Relaxed crystal structures

Li3Eu3Te2O12 (Ia-3d), relaxed in r2SCAN:
{"group": "Ia-3d", "cell": {"a": 12.437}, "sites": [["Li", "24d", 0.375, 0, 0.25], ["Eu", "24c", 0.125, 0, 0.25], ["Te", "16a", 0, 0, 0], ["O", "96h", 0.0276, 0.0519, 0.6439]]}

Eu2Te4O11 (C2/c), relaxed in r2SCAN:
{"group": "C2/c", "cell": {"a": 12.552, "b": 5.207, "c": 16.289, "beta": 105.59}, "sites": [["Eu", "8f", 0.1189, 0.2464, 0.0372], ["Te", "8f", 0.3688, 0.7214, 0.1255], ["Te", "8f", 0.1193, 0.7779, 0.1998], ["O", "8f", 0.023, 0.9132, 0.0988], ["O", "8f", 0.9288, 0.3877, 0.0466], ["O", "8f", 0.2912, 0.4621, 0.0535], ["O", "8f", 0.2463, 0.9349, 0.1264], ["O", "8f", 0.1475, 0.4495, 0.1695], ["O", "4e", 0, 0.6483, 0.25]]}

Li2Te2O5 (P21), relaxed in r2SCAN:
{"group": "P2_1", "cell": {"a": 5.075, "b": 5.102, "c": 9.367, "beta": 89.14}, "sites": [["Li", "2a", 0.7392, -0.0226, 0.0079], ["Li", "2a", 0.2662, 0.5, 0.51], ["Te", "2a", 0.2447, 0.9741, 0.2241], ["Te", "2a", 0.7679, 0.495, 0.2766], ["O", "2a", 0.0705, 0.1846, 0.0935], ["O", "2a", 0.428, 0.7594, 0.0961], ["O", "2a", 0.559, 0.1803, 0.2542], ["O", "2a", 0.5508, 0.676, 0.4045], ["O", "2a", 0.9802, 0.321, 0.4062]]}

Li2Te2O5 (P21/c), relaxed in r2SCAN:
{"group": "P2_1/c", "cell": {"a": 10.417, "b": 4.792, "c": 12.121, "beta": 122.39}, "sites": [["Li", "4e", 0.0744, 0.2053, 0.489], ["Li", "4e", 0.0756, 0.683, 0.8242], ["Te", "4e", 0.2992, 0.176, 0.8731], ["Te", "4e", 0.2989, 0.6823, 0.6482], ["O", "4e", 0.1097, 0.2258, 0.3421], ["O", "4e", 0.1118, 0.7101, 0.0055], ["O", "4e", 0.2313, 0.6721, 0.2866], ["O", "4e", 0.2342, 0.1705, 0.1677], ["O", "4e", 0.3745, 0.5094, 0.5427]]}

Eu6TeO12 (R-3), relaxed in r2SCAN:
{"group": "R-3", "cell": {"a": 9.94, "c": 9.584}, "sites": [["Te", "3a", 0, 0, 0], ["Eu", "18f", 0.1236, 0.4111, 0.0171], ["O", "18f", 0.1833, 0.0444, 0.1086], ["O", "18f", 0.1396, 0.4405, 0.2644]]}

Te2O5 (P21), relaxed in r2SCAN:
{"group": "P2_1", "cell": {"a": 5.411, "b": 4.73, "c": 8.03, "beta": 103.82}, "sites": [["Te", "2a", 0.7439, 0, -0.0106], ["Te", "2a", 0.1379, 0.8865, 0.3785], ["O", "2a", 0.5308, 0.2402, 0.0915], ["O", "2a", 0.9664, 0.7389, 0.9034], ["O", "2a", 0.8324, 0.8068, 0.2068], ["O", "2a", 0.3329, 0.6788, 0.2237], ["O", "2a", 0.8777, 0.0396, 0.5115]]}

Li2Te2O5 (Pbcn), relaxed in r2SCAN:
{"group": "Pbcn", "cell": {"a": 12.261, "b": 8.24, "c": 5.046}, "sites": [["Li", "8d", 0.9184, 0.097, 0.5838], ["Te", "8d", 0.8622, 0.3205, 0.0953], ["O", "8d", 0.9199, 0.1276, 0.9648], ["O", "8d", 0.8134, 0.2449, 0.4249], ["O", "4c", 0, 0.3978, 0.25]]}

TeO2 (P21/c), relaxed in r2SCAN:
{"group": "P2_1/c", "cell": {"a": 9.408, "b": 5.007, "c": 9.221, "beta": 118.36}, "sites": [["Te", "4e", 0.8624, 0.8786, 0.0937], ["Te", "4e", 0.6382, 0.319, 0.2213], ["O", "4e", 0.0573, 0.0598, 0.2166], ["O", "4e", 0.7468, -0.0254, 0.2059], ["O", "4e", 0.7772, 0.2768, 0.4509], ["O", "4e", 0.4562, 0.1181, 0.1796]]}
